Relaxed surfaces of GeNb6O16 (P-1)

Miller indices refer to the conventional cell with roughly a = 21.1 Å, b = 4.9 Å, c = 5.6 Å, alpha = 90.0°, beta = 96.6°, gamma = 83.3°. A slab's termination, or an adsorbate's site, needn't be the most stable one. Unless it was free, the lattice is the bulk crystal's, which may come from another functional.

A (10-1) slab (4 Ge, 24 Nb and 64 O atoms), relaxed in r2SCAN:
92
Lattice="4.8881 0 0 -2.374 21.0284 0 0 0 27.0276" pbc="T T F"
O 0.032 15.398 7.327
O 2.314 9.119 7.888
O 2.49 16.513 8.125
O 0.806 19.481 8.245
O -0.248 2.633 8.493
O -1.465 13.338 8.631
O -0.104 10.239 8.747
Nb -0.966 15.255 8.691
Nb 1.386 17.842 8.886
O 0.874 7.068 9.246
Ge -0.503 20.558 9.213
O 2.259 3.995 9.292
Nb 1.367 8.982 9.288
Nb -1.154 11.628 9.424
O -0.196 17.085 9.541
O 2.863 0.916 9.903
Nb 3.674 2.645 9.893
Nb 1.203 5.338 10.008
O 2.135 10.883 10.061
O 0.448 14.683 10.093
O 2.376 18.381 10.297
O -0.369 4.526 10.645
O 2.818 8.43 10.649
O -0.237 12.02 10.897
O 2.872 15.828 10.98
O -0.204 19.352 11.145
O 0.23 1.99 11.277
O 2.137 5.697 11.482
O 0.375 9.488 11.546
Nb -1.064 17.621 11.488
Nb 1.367 14.851 11.647
O 2.033 13.074 11.856
O 2.701 3.145 12.112
Nb 1.302 11.289 12.084
Nb 3.748 8.526 12.206
O 0.464 16.686 12.207
Ge 1.025 20.239 12.321
O -0.489 6.734 12.388
Nb 3.675 4.951 12.639
Nb 1.212 2.155 12.79
O 2.846 10.366 12.773
O -0.191 14.261 12.88
O 2.824 17.873 12.987
O 1.999 0.361 13.135
O 0.311 3.974 13.333
O 2.182 7.928 13.435
O 0.342 11.425 13.592
O 2.213 15.378 13.695
O 0.526 18.992 13.893
O 4.588 1.48 14.041
O 2.716 5.092 14.148
Nb 1.313 17.197 14.238
O -0.322 8.987 14.254
Nb -1.151 14.401 14.388
O 3.013 12.619 14.639
Ge -0.874 20.142 14.707
O 2.06 2.666 14.821
Nb 3.664 10.826 14.821
Nb 1.222 8.064 14.943
O -0.177 16.207 14.916
O 0.492 6.279 15.172
Nb 1.158 4.502 15.381
Nb 3.588 1.732 15.539
O 2.149 9.865 15.482
O 0.387 13.656 15.545
O 2.294 17.363 15.751
O 2.728 0 15.882
O -0.348 3.525 16.048
O 2.762 7.332 16.131
O -0.294 10.922 16.379
O 2.894 14.827 16.383
O 0.149 0.972 16.731
O 2.076 4.669 16.934
O 0.389 8.47 16.966
Nb 1.321 14.015 17.019
Nb -1.149 16.708 17.135
O -0.339 18.437 17.125
O 2.72 2.267 17.487
Nb 3.678 7.724 17.603
Nb 1.157 10.37 17.74
O 0.265 15.357 17.736
O 1.65 12.285 17.782
Ge 0.653 19.823 17.814
Nb 1.138 1.51 18.142
Nb 3.49 4.098 18.336
O 2.628 9.113 18.281
O 3.989 6.014 18.396
O 2.773 16.719 18.535
O -0.656 20.9 18.782
O 0.035 2.84 18.903
O 0.21 10.234 19.14
O 2.492 3.955 19.701

A (31-1) slab (6 Ge, 36 Nb and 96 O atoms), relaxed in r2SCAN:
138
Lattice="7.4174 0 0 -2.5079 22.1517 0 0 0 25.6963" pbc="T T F"
O 1.732 14.844 7.346
O 1.355 11.841 7.681
O -1.708 15.254 7.764
O 3.373 16.932 7.825
O 2.237 8.082 7.916
Ge 1.911 18.077 7.871
O 4.057 13.135 8.012
Nb 3.679 15.09 8.102
O 1.765 5.108 8.294
O 6.252 8.396 8.337
Nb 0.127 15.121 8.265
O 4.063 10.17 8.428
O 2.698 1.252 8.527
O 4.554 6.342 8.605
Nb 4.041 8.2 8.673
O 6.701 1.595 8.933
Nb 0.583 8.314 8.893
O -0.35 20.456 8.88
O 4.492 3.365 9.046
O -1.08 11.663 8.97
O 0.598 16.711 9.074
Nb 4.538 11.786 9.244
O 2.535 21.706 9.222
Nb 4.481 1.397 9.285
Nb 0.892 11.828 9.321
Nb 1.023 1.467 9.502
O 2.24 18.873 9.511
O 6.77 4.818 9.594
O 0.207 13.826 9.58
O 0.943 9.904 9.727
O 3.305 15.053 9.848
Nb 1.329 5.014 9.942
Nb 4.987 4.966 9.877
O 0.63 7.005 10.21
O 2.618 12.418 10.184
O 1.395 3.075 10.299
O 4.671 20.049 10.253
O 3.606 8.18 10.375
Nb -0.774 20.26 10.529
Nb 2.878 20.311 10.491
O 1.028 0.168 10.823
O 3.062 5.573 10.78
O 5.095 13.329 10.817
O -0.526 18.422 10.95
O 4.045 1.364 10.993
O 4.555 10.748 11.06
Ge 0.674 17.043 11.093
O -0.878 15.797 11.325
O 5.509 6.531 11.396
Ge 4.871 16.9 11.414
O 0.986 20.927 11.38
O 0.017 11.935 11.559
Nb 3.086 13.818 11.614
O 5.009 3.924 11.672
Nb -0.702 13.842 11.691
O 1.331 14.257 11.903
O 3.424 21.824 12.03
O -0.405 8.963 12.121
O 0.419 5.068 12.153
Nb 3.504 6.982 12.236
Nb -0.297 7.062 12.302
O 2.847 19.149 12.253
O 3.973 15.388 12.439
O 2.087 10.253 12.533
O 1.749 7.302 12.553
O 0.02 2.129 12.717
Nb 3.915 0.159 12.816
Nb 4.129 10.503 12.788
O -1.632 20.383 12.78
Nb 0.132 0.233 12.908
Nb 0.346 10.578 12.881
O 3.386 12.505 12.916
O 4.242 8.607 12.979
O 2.513 3.435 13.143
O 2.175 0.484 13.163
O 5.198 17.5 13.257
Nb 4.558 3.675 13.394
O -1.093 13.739 13.443
Nb 0.758 3.755 13.46
O 3.843 5.669 13.543
O 4.667 1.773 13.575
O 5.748 11.065 13.666
O 0.423 18.631 13.793
O -0.747 6.813 14.024
Nb 2.456 19.046 14.006
Nb -1.332 19.071 14.082
O 1.736 20.953 14.137
O 6.171 4.206 14.301
O 0.768 11.962 14.317
Ge 4.3 15.988 14.282
O 2.632 17.091 14.372
Ge 1.08 15.845 14.604
O 4.617 22.14 14.636
O 0.216 9.372 14.704
O 2.28 14.466 14.746
O 1.2 5.164 14.916
O 3.234 10.568 14.873
O 4.076 19.559 14.879
Nb -1.124 12.577 15.205
Nb 2.528 12.628 15.167
O 0.656 2.557 15.321
O 2.867 7.661 15.397
O 4.501 12.84 15.443
O 3.632 3.732 15.487
O -0.864 20.47 15.512
Nb 2.933 5.723 15.755
Nb 6.692 5.77 15.819
O -1.551 17.835 15.848
O 3.319 0.833 15.969
O 4.909 5.918 16.102
O 1.547 19.063 16.116
Nb 3.239 9.269 16.194
O -0.487 14.015 16.185
Nb -0.219 9.34 16.411
Nb 0.862 21.06 16.375
O -0.781 11.183 16.474
Nb 4.634 21.103 16.452
O -0.23 7.371 16.65
O 1.156 16.177 16.622
O 2.834 21.225 16.726
Nb 3.679 2.422 16.804
O 4.978 9.142 16.763
O 2.104 12.432 16.817
Nb 0.22 2.536 17.023
O -0.292 4.394 17.091
O 1.564 9.485 17.169
O 0.198 0.566 17.269
O 5.427 2.34 17.359
O 2.497 5.629 17.403
Nb 1.627 17.768 17.431
Nb -1.925 17.798 17.594
O 5.114 19.753 17.685
O 2.025 2.655 17.78
Ge -0.157 14.811 17.825
O -1.619 15.956 17.871
O 3.462 17.634 17.932
O 0.399 21.047 18.016
O 0.022 18.044 18.35

A (111) slab (6 Ge, 36 Nb and 96 O atoms), relaxed in r2SCAN:
138
Lattice="7.4174 0 0 -0.2513 21.0613 0 0 0 26.5765" pbc="T T F"
O 5.455 15.143 7.085
O 2.581 8.924 7.251
O 7.232 2.537 7.602
Ge 1.725 21.007 8.059
O 4.309 17.44 8.311
O 1.467 11.208 8.544
O 2.935 15.247 8.565
Nb 4.967 15.664 8.62
O 6.051 4.909 8.741
O 0.088 9.015 8.78
Nb 2.136 9.444 8.798
O 3.168 20.095 8.785
O 4.724 2.673 9.101
Nb 6.781 3.215 9.097
O 0.467 13.931 9.051
O 6.887 16.626 9.139
O 2.105 1.495 9.301
O 5.08 7.642 9.271
O 4.06 10.362 9.312
Nb 1.322 15.605 9.298
O 1.753 17.668 9.354
O 1.246 4.161 9.536
Nb 5.874 9.339 9.491
O 0.601 20.202 9.549
O 6.349 11.407 9.608
Nb 3.088 3.137 9.706
O 5.072 13.906 9.681
Nb 3.603 18.558 9.708
O 3.542 5.111 9.839
O 2.275 7.668 9.871
Nb -0.098 18.431 9.95
O 5.578 18.98 9.939
Nb 0.699 12.251 9.988
Nb 4.466 12.234 10.163
O 2.707 12.668 10.239
Nb 5.368 5.981 10.262
O 6.978 1.607 10.447
Nb 1.677 6.01 10.377
O 7.323 6.447 10.429
O 4.219 16.722 10.843
Ge 1.128 0.668 10.91
O 1.342 10.489 11.079
O 1.473 15.506 11.12
O 5.98 4.272 11.309
O 6.046 9.259 11.33
Ge 5.411 0.82 11.395
O 3.122 2.863 11.533
O 3.154 19.137 11.495
O 0.278 12.868 11.727
O 0.17 18.053 11.758
O 4.851 6.633 11.926
O 4.79 11.829 12.004
O 1.957 5.578 12.215
O 6.471 20.644 12.217
O 6.396 15.788 12.382
O 3.557 9.544 12.583
O 3.795 14.476 12.585
Nb 4.652 16.284 12.59
O 0.93 8.231 12.777
Nb 1.802 10.018 12.826
O 5.624 1.975 12.876
O 0.757 3.256 12.943
Nb 0.932 16.151 12.854
Nb 5.483 9.895 13.036
Nb 6.32 3.663 13.107
O 2.556 17.051 13.1
O 5.117 18.246 13.069
O 2.287 11.993 13.238
Nb 2.632 3.588 13.267
O 7.136 10.834 13.338
Nb 6.791 19.238 13.31
O 4.306 4.58 13.508
O 6.867 5.775 13.476
Nb 3.939 12.931 13.54
Nb 3.102 19.164 13.47
O 1.248 19.571 13.634
Nb 1.073 6.675 13.722
O 3.799 20.851 13.7
Nb 0.203 12.808 13.751
O 1.075 14.595 13.799
Nb 4.771 6.543 13.986
O 5.628 8.351 13.992
O 5.866 13.282 13.994
O 3.027 7.038 14.194
O 2.951 2.182 14.359
O 0.048 17.248 14.362
O 4.633 10.997 14.573
O 4.572 16.193 14.651
O 1.835 4.773 14.818
O 1.728 9.959 14.85
O 6.301 19.963 15.043
O 6.269 3.69 15.082
Ge 4.263 0.945 15.182
O 3.377 13.567 15.247
O 3.443 18.554 15.267
O 0.532 7.32 15.456
O 0.663 12.337 15.497
Ge 1.128 1.097 15.666
O 5.204 6.104 15.733
O 2.696 0.158 16.129
O 2.099 16.379 16.147
Nb 0.329 16.816 16.199
O 6.716 10.158 16.338
Nb 4.054 16.845 16.315
Nb 4.956 10.592 16.414
O 3.844 3.846 16.638
Nb 2.103 4.395 16.627
Nb 1.306 10.575 16.588
O 7.148 15.158 16.705
O 5.881 17.715 16.738
Nb 5.819 4.268 16.869
O 4.351 8.92 16.896
Nb 6.335 19.689 16.87
O 1.404 2.625 17.027
O 3.074 11.419 16.969
O 0.759 18.665 17.04
Nb 3.549 13.488 17.085
O 0.252 5.158 17.222
O 0.152 0.269 17.276
Nb 0.683 7.221 17.278
O 5.362 12.464 17.265
O 4.342 15.184 17.306
O 2.535 6.2 17.437
O 1.538 8.896 17.525
Nb 2.642 19.611 17.479
O 4.698 20.153 17.476
O 6.255 2.731 17.792
Nb -0.13 13.382 17.778
O 1.917 13.812 17.797
O 3.372 17.917 17.836
Nb 4.456 7.162 17.956
O 6.488 7.579 18.012
O 0.538 11.618 18.032
O 5.114 5.386 18.266
Ge 0.28 1.819 18.517
O 2.191 20.289 18.975
O 6.841 13.902 19.325
O 3.968 7.683 19.491

A (01-1) slab (10 Ge, 60 Nb and 160 O atoms), relaxed in r2SCAN:
230
Lattice="7.4174 0 0 -0.2513 21.0613 0 0 0 33.8289" pbc="T T F"
O 5.46 15.079 7.116
O 2.601 8.855 7.304
O 7.234 2.476 7.683
Ge 1.667 21.038 8.107
O 4.3 17.429 8.265
O 1.455 11.197 8.515
O 2.944 15.251 8.602
Nb 4.979 15.637 8.64
O 3.155 20.09 8.74
O 6.05 4.906 8.753
O 0.102 9.021 8.816
Nb 2.16 9.405 8.841
O 0.466 13.934 9.025
O 4.734 2.672 9.148
Nb 6.764 3.183 9.159
O 5.063 7.668 9.245
O 6.872 16.615 9.162
O 4.041 10.362 9.348
Nb 1.33 15.628 9.332
O 1.737 17.671 9.33
O 2.11 1.483 9.357
Nb 5.896 9.383 9.532
O 1.225 4.149 9.589
O 6.337 11.418 9.582
Nb 3.628 18.556 9.625
O 0.614 20.211 9.625
Nb 3.077 3.136 9.747
O 5.08 13.922 9.732
O 3.532 5.132 9.819
O 2.268 7.678 9.925
Nb 0.737 12.264 9.895
O 5.567 18.986 9.915
Nb -0.098 18.428 9.98
Nb 5.349 6.03 10.168
Nb 4.469 12.236 10.203
O 2.691 12.675 10.237
Nb 1.659 5.999 10.423
O 7.296 6.436 10.441
O 6.982 1.603 10.538
O 4.231 16.699 10.79
Ge 1.135 0.637 11.01
O 1.365 10.449 11.022
O 1.458 15.529 11.139
O 5.986 4.21 11.284
O 6.048 9.285 11.347
Ge 5.445 0.739 11.445
O 3.134 19.129 11.454
O 3.125 2.93 11.552
O 0.269 12.835 11.71
O 0.164 18.015 11.751
O 4.886 6.602 11.918
O 4.788 11.8 11.996
O 1.957 5.557 12.216
O 6.491 20.596 12.241
O 6.393 15.763 12.394
Nb 4.626 16.222 12.521
O 3.563 9.514 12.588
O 3.83 14.438 12.614
Nb 1.788 9.96 12.744
O 0.994 8.187 12.822
O 0.752 3.215 12.908
Nb 0.906 16.174 12.92
O 5.559 1.93 13.027
Nb 6.382 3.698 13.023
Nb 5.465 9.93 13.099
O 2.591 17.037 13.101
O 5.083 18.185 13.09
Nb 2.64 3.679 13.336
O 7.19 10.79 13.337
O 2.271 11.935 13.279
Nb 3.092 19.135 13.361
Nb 6.76 19.187 13.424
O 4.369 4.568 13.512
O 6.875 5.692 13.526
Nb 0.221 12.792 13.636
O 1.285 19.546 13.587
O 3.892 20.78 13.602
Nb 3.913 12.899 13.676
O 1.104 14.567 13.774
Nb 4.821 6.542 13.91
Nb 1.093 6.655 13.899
O 5.917 13.247 13.92
O 5.681 8.332 13.967
O 3.096 7.014 14.128
O 3.044 2.173 14.245
O 0.058 17.278 14.349
O 4.655 11.021 14.566
Ge 4.666 1.152 14.701
O 4.586 16.126 14.652
O 1.864 4.784 14.81
O 1.776 9.885 14.862
O 6.299 3.604 15.083
O 6.331 19.879 15.071
O 3.466 13.524 15.312
O 3.365 18.559 15.384
Ge 1.013 1.085 15.467
O 0.667 7.295 15.534
O 0.589 12.313 15.577
O 5.169 6.088 15.785
O 2.5 0.11 16.025
O 2.093 16.363 16.075
Nb 4.087 16.86 16.197
O 6.707 10.143 16.306
O 7.032 15.017 16.294
Nb 0.345 16.743 16.291
Nb 1.316 10.614 16.434
O 4.239 8.763 16.514
Nb 4.955 10.496 16.515
O 3.906 3.845 16.586
O 5.83 17.714 16.649
O 1.313 2.573 16.715
Nb 5.921 4.33 16.73
O 0.825 18.788 16.735
Nb 2.169 4.308 16.763
O 3.021 11.433 16.893
O 5.433 12.57 16.936
O 7.393 0.369 17.114
O 0.213 5.214 17.094
Nb 2.534 19.672 17.099
Nb 6.285 19.695 17.066
O 2.625 6.289 17.18
O 4.549 20.158 17.243
Nb 3.5 13.507 17.314
O 4.216 15.239 17.315
Nb 7.138 13.389 17.395
Nb 0.692 7.259 17.537
O 1.422 8.986 17.534
O 1.748 13.86 17.523
Nb 4.367 7.143 17.632
O 6.206 2.832 17.804
O 6.362 7.639 17.754
O 3.286 17.915 18.044
O 0.448 11.69 18.252
O 0.37 16.707 18.295
Ge 0.276 1.857 18.362
O 5.089 5.444 18.444
O 4.989 10.478 18.517
O 2.156 20.399 18.746
O 2.123 4.124 18.758
O 6.679 14.117 18.967
O 6.59 19.219 19.018
Ge 4.039 1.789 19.128
O 3.869 7.877 19.177
O 3.8 12.982 19.263
O 0.979 6.724 19.48
O 5.662 0.769 19.584
O 5.359 16.989 19.701
O 2.538 10.756 19.909
O 2.773 15.671 19.862
Nb -0.056 17.348 19.93
Nb 3.633 17.461 19.919
O -0.067 9.436 20.055
O 4.562 3.222 20.227
O 7.169 4.457 20.242
Nb 4.541 11.104 20.153
Nb 0.816 11.211 20.193
O 1.579 18.31 20.303
O 4.086 19.435 20.317
Nb 1.695 4.816 20.405
Nb 5.362 4.868 20.468
O 1.265 13.212 20.492
Nb 5.814 20.323 20.492
O 6.183 12.067 20.55
O 3.371 5.818 20.739
O 5.864 6.966 20.728
Nb 2.99 14.073 20.73
O 3.147 1.011 20.802
Nb 2.072 20.305 20.805
Nb 0.132 7.829 20.909
O 0.285 20.788 20.921
O 0.043 15.816 21.006
Nb 6.667 14.042 21.085
O 4.625 9.564 21.215
O 4.892 14.488 21.24
Nb 3.828 7.781 21.308
O 2.062 8.239 21.435
O 1.964 3.407 21.588
O 6.498 18.446 21.613
O 3.667 12.203 21.833
O 3.569 17.401 21.911
O 0.873 5.987 22.078
O 0.768 11.168 22.119
O 5.58 0.012 22.277
Ge 3.261 2.203 22.384
O 5.32 4.874 22.375
O 2.407 14.718 22.482
O 2.469 19.793 22.545
O 6.997 8.474 22.69
Ge 0.153 2.305 22.819
O 7.09 13.554 22.807
O 4.224 7.304 23.039
O 1.724 1.339 23.291
O 1.159 17.567 23.388
Nb 6.795 18.004 23.406
O 5.764 11.328 23.592
Nb 3.986 11.767 23.626
Nb 3.106 17.973 23.661
Nb 1.135 5.575 23.849
O 2.888 5.016 23.914
Nb 0.3 11.739 23.934
O 6.186 16.324 23.904
O 4.922 18.87 24.01
O 3.374 10.081 24.097
Nb 5.377 20.867 24.082
O 0.424 3.792 24.204
Nb 4.826 5.447 24.204
O 2.117 12.585 24.247
O -0.187 19.854 24.24
Nb 2.558 14.62 24.297
O 6.595 1.458 24.472
O 6.718 6.332 24.499
Nb 7.125 8.375 24.497
O 4.413 13.64 24.48
O 3.392 16.334 24.584
O 3.972 0.269 24.681
O 1.583 7.388 24.667
Nb 1.691 20.82 24.67
O 0.571 10.069 24.804
Nb 6.294 14.597 24.988
O 0.935 14.981 25.013
O 5.3 3.913 25.089
O 2.404 19.097 25.076
Nb 3.475 8.366 25.188
O 5.511 8.752 25.227
O 6.999 12.806 25.314
O 4.155 6.574 25.564
Ge 6.787 2.965 25.722
O 1.472 0.465 26.146
O 5.854 15.148 26.525
O 2.994 8.924 26.713

A (41-1) slab (8 Ge, 48 Nb and 128 O atoms), relaxed in r2SCAN:
184
Lattice="7.4108 0 0 1.7822 23.6251 0 0 0 27.9397" pbc="T T F"
O 5.561 14.337 7.427
O 6.31 17.091 7.39
O 6.049 7.537 7.849
O 6.542 10.498 7.797
O 1.58 14.048 7.834
O 3.192 16.135 7.903
O 3.787 18.952 7.986
O 6.959 3.676 8.204
Nb 3.804 14.301 8.217
O 6.427 0.711 8.321
O 2.046 7.27 8.328
O 3.737 9.355 8.314
O 3.806 12.341 8.303
Nb 7.267 14.297 8.388
Nb 4.26 7.521 8.64
O 2.51 0.487 8.668
O 4.244 5.545 8.698
O 8.542 18.086 8.721
O 4.167 2.569 8.757
Nb 7.704 7.437 8.851
Nb 2.92 17.653 8.983
Nb 6.602 17.688 8.967
O 6.159 19.649 9.005
Ge 4.377 20.404 8.983
Nb 4.599 0.639 9.088
O 1.537 11.018 9.074
Ge 7.668 20.981 9.069
O 6.424 22.38 9.079
Nb 0.726 0.64 9.212
Nb 3.319 10.888 9.382
Nb 6.973 10.861 9.409
O 6.898 12.837 9.429
O 1.946 4.218 9.487
O 7.355 15.751 9.546
Nb 7.399 4.017 9.818
Nb 3.744 4.09 9.766
O 7.302 5.985 9.889
O 4.225 14.593 9.898
O 4.884 17.162 9.917
O 7.668 8.928 9.957
O 4.705 7.793 10.318
O 5.257 10.429 10.346
O 0.689 2.107 10.363
O 2.242 22.911 10.363
O 3.196 19.189 10.507
O 2.433 16.496 10.704
O 4.973 0.922 10.826
O 5.667 3.581 10.775
O 3.341 12.161 11.032
O 7.835 20.692 10.959
O 2.821 9.57 11.079
O 7.417 17.868 11.189
O 3.767 5.366 11.425
O 3.197 2.792 11.545
O 7.885 11.093 11.606
Nb 8.182 15.998 11.607
Nb 4.432 16.064 11.571
O 8.313 14.074 11.653
O 6.163 15.707 11.926
Nb 1.187 9.188 12.019
Nb 4.814 9.248 11.991
O 5.403 19.772 11.979
O 0.828 4.238 12.057
O 1.283 7.251 12.063
Nb 7.214 19.494 12.209
O 6.555 8.941 12.338
O 5.785 12.86 12.311
Nb 3.454 19.541 12.321
Ge 1.976 22.811 12.278
O 1.755 0.422 12.448
Nb 5.203 2.408 12.368
O 3.184 21.368 12.368
Nb 1.566 2.404 12.454
O 3.652 14.582 12.545
Ge 5.212 23.003 12.611
O 6.939 1.985 12.728
Nb 7.543 12.644 12.674
Nb 3.782 12.697 12.696
O 4.161 17.532 12.748
O 6.19 6.057 12.761
O 4.055 7.774 12.967
Nb 0.533 5.847 13.112
Nb 4.161 5.878 13.102
O 1.721 19.015 13.113
O 4.525 10.715 13.17
O 8.644 16.429 13.282
O 4.306 0.994 13.423
O 4.946 3.898 13.544
O 2.12 12.243 13.608
O 1.655 9.633 13.686
O 7.261 20.879 13.753
O 2.514 5.421 13.981
O 6.679 18.204 13.959
O 1.932 2.746 14.187
O 7.073 11.382 14.332
O 7.538 13.992 14.254
O 4.247 19.727 14.396
O 4.887 22.631 14.517
O 0.549 7.196 14.657
O 7.472 4.61 14.827
O 4.668 12.91 14.77
Nb 5.032 17.747 14.838
Nb 8.66 17.778 14.828
O 5.138 15.851 14.973
O 5.032 6.093 15.192
Nb 5.411 10.928 15.244
O 3.003 17.568 15.179
O 2.254 21.64 15.211
Ge 3.981 0.622 15.329
Nb 1.65 10.981 15.266
O 5.541 9.043 15.394
Nb 7.627 21.221 15.485
O 7.438 23.203 15.492
O 6.009 2.257 15.572
Nb 5.739 4.085 15.619
O 3.408 10.765 15.629
O 2.638 14.684 15.602
Nb 3.989 21.217 15.572
Ge 7.217 0.815 15.662
Nb 1.979 4.131 15.731
Nb 4.379 14.378 15.949
Nb 8.006 14.438 15.92
O 7.91 16.374 15.877
O 8.365 19.387 15.882
O 3.79 3.853 15.961
O 3.03 7.918 16.014
Nb 1.011 7.627 16.333
O 0.88 9.551 16.286
O 1.308 12.532 16.333
Nb 4.761 7.561 16.368
O 5.996 20.833 16.394
O 5.426 18.259 16.515
O 1.776 5.757 16.751
O 5.852 11.464 16.908
O 6.372 14.055 16.86
O 1.358 2.933 16.981
O 4.22 22.703 17.114
O 6.76 7.129 17.236
O 3.526 20.044 17.164
O 5.997 4.436 17.433
O 6.951 0.714 17.577
O 3.936 13.196 17.593
O 4.488 15.832 17.622
O 8.504 21.518 17.577
O 4.309 6.463 18.022
O 4.968 9.032 18.042
O 1.525 14.697 17.983
O 1.891 17.64 18.05
Nb 1.794 19.608 18.122
Nb 5.448 19.535 18.174
O 1.838 7.874 18.394
O 2.295 10.788 18.511
Nb 2.22 12.764 18.531
O 7.247 19.408 18.453
Nb 5.874 12.737 18.558
Nb 8.467 22.985 18.728
O 2.769 1.245 18.861
Ge 1.525 2.644 18.871
O 3.034 3.976 18.935
O 7.656 12.607 18.866
Nb 4.594 22.986 18.852
Ge 4.816 3.221 18.957
Nb 2.591 5.937 18.973
Nb 6.273 5.972 18.957
Nb 1.489 16.189 19.089
O 0.651 5.539 19.219
O 4.949 18.08 19.241
O 5.026 21.056 19.182
Nb 4.933 16.104 19.3
O 6.683 23.139 19.272
Nb 1.926 9.328 19.552
O 5.387 11.284 19.636
O 5.456 14.27 19.626
O 7.147 16.355 19.612
O 2.766 22.914 19.619
Nb 5.389 9.324 19.723
O 2.234 19.949 19.736
O 5.406 4.673 19.954
O 6.001 7.49 20.037
O 7.613 9.577 20.106
O 2.651 13.127 20.143
O 3.144 16.089 20.091
O 3.632 9.288 20.513
O 2.883 6.534 20.55

A (111) slab (6 Ge, 36 Nb and 96 O atoms), relaxed in r2SCAN:
138
Lattice="7.4108 0 0 -0.1557 21.0797 0 0 0 26.62" pbc="T T F"
O 0.607 4.994 7.109
O 3.506 11.218 7.281
O 6.3 17.602 7.628
Ge 4.167 20.19 8.083
O 1.753 2.692 8.327
Nb 1.099 4.468 8.642
O 3.132 4.883 8.58
O 4.62 8.926 8.566
O 2.884 0.034 8.798
Nb 3.956 10.692 8.825
O 6.003 11.12 8.8
O 0.067 15.227 8.765
O 5.606 6.197 9.073
Nb 6.753 16.922 9.123
O 1.398 17.463 9.123
O 6.588 3.5 9.159
Nb 4.743 4.526 9.317
O 2.03 9.77 9.337
O 1.024 12.489 9.297
O 4.019 18.646 9.333
O 4.305 2.461 9.372
Nb 0.223 10.797 9.515
O 7.151 8.726 9.629
O 4.868 15.976 9.564
O 5.289 21.001 9.575
Nb 2.452 1.571 9.724
O 1.007 6.226 9.706
Nb 3.035 17.004 9.733
O 3.829 12.467 9.902
O 2.573 15.027 9.866
O 0.48 1.147 9.95
Nb 6.148 1.693 9.968
Nb 5.384 7.88 10.008
Nb 1.618 7.897 10.185
O 3.378 7.462 10.259
Nb 0.748 14.155 10.288
Nb 4.432 14.124 10.404
O 6.203 13.689 10.455
O 6.562 18.53 10.473
O 1.842 3.406 10.86
Ge 5 19.478 10.938
O 4.588 4.623 11.139
O 4.743 9.642 11.101
O 0.139 15.863 11.335
O 0.045 10.873 11.354
Ge 0.723 19.31 11.417
O 2.903 0.989 11.511
O 2.994 17.272 11.561
O 5.806 7.262 11.747
O 5.886 2.077 11.776
O 1.297 8.302 12.026
O 1.263 13.498 11.951
O 4.153 14.556 12.242
O 6.835 20.564 12.232
O 7.08 4.341 12.402
Nb 1.414 3.845 12.609
O 2.279 5.65 12.604
O 2.532 10.587 12.606
Nb 4.287 10.113 12.849
O 5.168 11.897 12.802
Nb 5.126 3.977 12.873
O 0.498 18.16 12.901
O 5.357 16.876 12.969
O 0.944 1.881 13.085
O 3.503 3.075 13.119
Nb 0.606 10.236 13.06
Nb 7.211 16.472 13.134
Nb 6.679 0.889 13.327
O 3.798 8.136 13.258
Nb 3.483 16.542 13.293
O 6.364 9.295 13.362
Nb 2.95 0.96 13.486
O 6.659 14.357 13.501
O 1.807 15.551 13.535
Nb 2.145 7.196 13.56
O 4.805 0.556 13.651
Nb 5.036 13.454 13.747
O 2.097 20.351 13.719
O 4.994 5.535 13.818
Nb 5.875 7.319 13.771
O 0.219 6.845 14.014
O 0.472 11.782 14.016
Nb 1.337 13.587 14.011
O 3.082 13.091 14.218
O 6.009 2.876 14.378
O 3.171 17.948 14.388
O 1.454 9.129 14.594
O 1.488 3.934 14.669
O 4.276 15.355 14.844
O 4.356 10.169 14.873
O 7.168 0.16 15.059
O 7.259 16.443 15.109
Ge 1.873 19.201 15.203
O 2.613 1.569 15.285
O 2.706 6.559 15.266
O 5.419 7.79 15.519
O 5.574 12.809 15.481
Ge 5.006 19.033 15.682
O 0.909 14.026 15.76
O 3.444 19.981 16.147
Nb 5.73 3.307 16.216
O 3.959 3.742 16.165
Nb 2.003 3.276 16.332
Nb 1.133 9.535 16.435
O 6.784 9.97 16.361
Nb 4.778 9.552 16.612
O 6.332 4.964 16.718
Nb 4.014 15.739 16.652
O 2.272 16.285 16.67
O 0.178 2.404 16.754
Nb 7.127 0.428 16.887
O 1.744 11.206 16.914
Nb 0.299 15.861 16.896
O 3.011 8.706 16.991
O 4.717 17.511 17.045
O 5.294 1.455 17.056
Nb 2.529 6.635 17.105
O 5.857 14.971 17.248
O 1.727 4.942 17.323
O 0.721 7.662 17.283
Nb 5.419 12.906 17.303
O 5.987 19.865 17.287
Nb 3.409 0.51 17.497
O 4.556 11.235 17.547
O 3.574 13.932 17.461
O 1.197 21.049 17.497
O 4.159 6.312 17.82
Nb 6.206 6.74 17.795
O 7.278 17.398 17.822
O 2.684 2.205 17.855
O 7.03 12.549 18.04
Nb 1.652 12.964 17.978
O 5.542 8.506 18.054
O 0.998 14.74 18.293
Ge 5.839 18.321 18.537
O 3.706 20.91 18.992
O 6.656 6.214 19.339
O 2.144 12.438 19.511
